Relaxed structures: Fd-3m CoAl2O4(110) on Pm-3m BaSnO3(110)

1 cell of CoAl2O4(110) on 2 of BaSnO3(110), with [1-10] along [1-10]; the film is strained by +2.2% and +2.2% in the plane and −1.1% along its normal. The learned potential PET-MAD placed the film on the substrate, for up to three pairs of terminations. DFT then relaxed up to 6 Å on each side of the interface, with the rest of the substrate held and the rest of the film rigid, and the same atoms of each slab alone.

The interface (28 Al, 14 Ba, 14 Co, 98 O and 14 Sn atoms), relaxed in r2SCAN+rVV10:
168
Lattice="0 5.8312 0 -8.2465 0 0 0 0 53.76" pbc="T T F"
O -6.184 4.471 6.79
O -2.061 4.471 6.79
Ba -8.245 5.684 7.798
Ba -4.122 5.684 7.798
O -8.245 2.621 7.942
O -4.122 2.621 7.942
Sn -6.183 2.974 8.039
Sn -2.06 2.974 8.039
O -6.185 1.304 9.238
O -2.061 1.304 9.238
O -6.188 4.23 9.61
O -2.065 4.23 9.61
O -4.124 0.017 10.869
O -0.001 0.017 10.869
Ba -4.126 2.889 10.92
Ba -0.003 2.889 10.92
Sn -6.185 5.826 10.873
Sn -2.062 5.826 10.873
O -6.185 1.458 12.342
O -2.062 1.458 12.342
O -6.185 4.373 12.342
O -2.062 4.373 12.342
Ba -4.123 0 13.8
Ba 0 0 13.8
Sn -6.185 2.916 13.8
O -4.123 2.916 13.8
Sn -2.062 2.916 13.8
O 0 2.916 13.8
O -6.185 1.458 15.258
O -2.062 1.458 15.258
O -6.185 4.373 15.258
O -2.062 4.373 15.258
Sn -6.185 0 16.716
O -4.123 0 16.716
Sn -2.062 0 16.716
O 0 0 16.716
Ba -4.123 2.916 16.716
Ba 0 2.916 16.716
O -6.185 1.458 18.173
O -2.062 1.458 18.173
O -6.185 4.373 18.173
O -2.062 4.373 18.173
Ba -4.123 0 19.631
Ba 0 0 19.631
Sn -6.185 2.916 19.631
O -4.123 2.916 19.631
Sn -2.062 2.916 19.631
O 0 2.916 19.631
O -6.185 1.458 21.089
O -2.062 1.458 21.089
O -6.185 4.373 21.089
O -2.062 4.373 21.089
O -8.24 0.019 22.524
Ba -4.125 2.901 22.533
Ba -0.001 2.88 22.496
O -4.127 5.797 22.55
Sn -2.079 5.829 22.547
Sn -6.166 0.002 22.558
O -1.962 4.278 23.887
O -6.284 4.317 23.958
O -6.188 1.403 24.089
O -2.053 1.397 24.055
Ba -8.239 5.659 25.292
O -4.138 2.907 25.363
Sn -2.131 2.954 25.423
Sn -6.132 2.954 25.455
O -8.231 2.7 25.601
Ba -4.067 5.794 25.852
O -1.927 4.546 26.656
O -6.294 4.442 26.909
O -1.888 1.671 26.987
O -6.414 1.77 27.155
Al -0.14 2.037 27.313
Co -1.148 4.823 28.388
O -4.399 0.364 28.489
O -8.156 0.601 28.453
Co -3.215 1.935 28.486
Al -6.182 3.41 28.481
Al -6.218 0.519 28.571
O -8.161 3.243 28.573
O -4.37 3.431 28.612
O -6.162 4.864 29.66
O -6.411 1.939 29.754
Al -4.155 4.837 29.77
O -1.969 1.93 30.028
Al -0.055 1.936 29.953
O -2.241 4.853 29.996
O -4.048 0.296 31.267
Al -2.137 0.475 31.275
O -0.191 0.636 31.296
Co -5.143 1.943 31.281
O -0.198 3.229 31.314
Al -2.136 3.393 31.281
O -4.04 3.573 31.3
Co -7.303 4.843 31.278
O -1.999 1.932 32.532
O -2.241 4.853 32.532
Al -0.059 1.935 32.689
Al -4.181 4.851 32.688
O -6.364 1.938 32.844
O -6.123 4.848 32.845
O -4.303 0.319 34.098
Al -6.244 0.478 34.098
O -8.184 0.636 34.098
Co -3.179 1.942 34.099
O -8.17 3.22 34.098
Al -6.244 3.393 34.098
O -4.317 3.567 34.098
Co -1.061 4.844 34.098
O -6.364 1.938 35.353
O -6.122 4.848 35.352
Al -0.058 1.935 35.508
Al -4.182 4.851 35.509
O -2 1.933 35.665
O -2.241 4.854 35.664
O -4.046 0.304 36.918
Al -2.12 0.478 36.919
O -0.194 0.651 36.918
Co -5.184 1.928 36.919
O -0.179 3.235 36.919
Al -2.12 3.394 36.919
O -4.061 3.551 36.919
Co -7.302 4.858 36.919
O -1.999 1.932 38.172
O -2.241 4.853 38.173
Al -0.059 1.935 38.329
Al -4.181 4.851 38.329
O -6.364 1.938 38.485
O -6.123 4.848 38.485
O -4.303 0.319 39.739
Al -6.244 0.478 39.739
O -8.184 0.636 39.739
Co -3.179 1.942 39.739
O -8.17 3.22 39.739
Al -6.244 3.393 39.739
O -4.317 3.567 39.739
Co -1.061 4.844 39.739
O -6.364 1.938 40.993
O -6.122 4.848 40.993
Al -0.058 1.935 41.149
Al -4.182 4.851 41.15
O -2 1.933 41.305
O -2.241 4.854 41.305
O -0.192 0.618 42.525
Co -5.081 1.935 42.49
O -0.193 3.254 42.524
O -4.05 0.291 42.556
Al -2.16 0.492 42.562
Al -2.16 3.379 42.562
O -4.047 3.578 42.553
Co -7.263 4.852 42.567
O -1.964 1.935 43.822
Al -0.081 1.936 43.849
O -2.253 4.851 43.847
O -6.41 1.936 43.948
Al -4.132 4.854 44.158
O -6.166 4.853 44.278
Co -0.886 4.852 45.111
Al -6.129 0.636 45.223
Al -6.129 3.238 45.221
O -4.364 0.438 45.307
O -8.099 0.591 45.284
O -8.1 3.281 45.28
O -4.364 3.436 45.303
Co -3.116 1.937 45.717
Al -0.062 1.938 46.501
O -6.48 1.939 46.553
O -1.675 1.942 46.979

The strained slab of Fd-3m CoAl2O4(110) alone (28 Al, 14 Co and 56 O atoms), relaxed in r2SCAN+rVV10:
98
Lattice="0 5.8312 0 -8.2465 0 0 0 0 33.6" pbc="T T F"
O -1.663 1.931 6.749
O -6.463 1.932 7.162
Al -0.041 1.932 7.216
Co -3.077 1.932 8.059
O -4.348 0.431 8.421
O -8.09 0.591 8.441
O -8.091 3.274 8.441
O -4.348 3.432 8.422
Al -6.112 0.63 8.493
Al -6.112 3.234 8.493
Co -0.923 4.848 8.525
O -6.151 4.847 9.44
Al -4.123 4.847 9.572
O -6.4 1.932 9.767
O -1.961 1.931 9.889
Al -0.071 1.932 9.861
O -2.238 4.847 9.873
Co -7.266 4.847 11.135
O -4.037 0.281 11.16
Al -2.147 0.484 11.158
O -0.191 0.623 11.192
Co -5.076 1.931 11.232
O -0.193 3.241 11.194
Al -2.148 3.378 11.158
O -4.035 3.58 11.162
O -1.995 1.928 12.414
O -2.237 4.849 12.414
Al -0.054 1.931 12.571
Al -4.177 4.847 12.57
O -6.359 1.934 12.726
O -6.119 4.845 12.726
O -4.298 0.315 13.98
Al -6.239 0.474 13.98
O -8.179 0.632 13.98
Co -3.175 1.938 13.98
O -8.165 3.216 13.98
Al -6.239 3.389 13.98
O -4.313 3.562 13.98
Co -1.056 4.84 13.98
O -6.36 1.934 15.234
O -6.118 4.844 15.234
Al -0.053 1.931 15.39
Al -4.178 4.847 15.391
O -1.995 1.929 15.546
O -2.236 4.85 15.546
O -4.042 0.3 16.8
Al -2.116 0.474 16.8
O -0.189 0.647 16.8
Co -5.18 1.924 16.8
O -0.175 3.231 16.8
Al -2.116 3.39 16.8
O -4.056 3.547 16.8
Co -7.298 4.854 16.8
O -1.995 1.928 18.054
O -2.237 4.849 18.055
Al -0.054 1.931 18.211
Al -4.177 4.847 18.21
O -6.359 1.934 18.366
O -6.119 4.845 18.367
O -4.298 0.315 19.62
Al -6.239 0.474 19.62
O -8.179 0.632 19.62
Co -3.175 1.938 19.621
O -8.165 3.216 19.62
Al -6.239 3.389 19.621
O -4.313 3.562 19.62
Co -1.056 4.84 19.62
O -6.36 1.934 20.875
O -6.118 4.844 20.874
Al -0.053 1.931 21.03
Al -4.178 4.847 21.031
O -1.995 1.929 21.187
O -2.236 4.85 21.187
O -4.045 0.287 22.438
Al -2.155 0.488 22.444
O -0.187 0.614 22.407
Co -5.076 1.931 22.372
O -0.189 3.25 22.405
Al -2.156 3.375 22.444
O -4.042 3.574 22.435
Co -7.258 4.848 22.448
O -1.96 1.931 23.704
Al -0.077 1.932 23.73
O -2.249 4.847 23.729
O -6.405 1.932 23.829
Al -4.128 4.85 24.04
O -6.162 4.849 24.16
Co -0.881 4.848 24.993
Al -6.125 0.632 25.104
Al -6.124 3.234 25.103
O -4.359 0.434 25.189
O -8.094 0.587 25.165
O -8.095 3.277 25.162
O -4.359 3.432 25.185
Co -3.111 1.933 25.599
O -6.475 1.935 26.435
Al -0.058 1.934 26.382
O -1.67 1.938 26.861
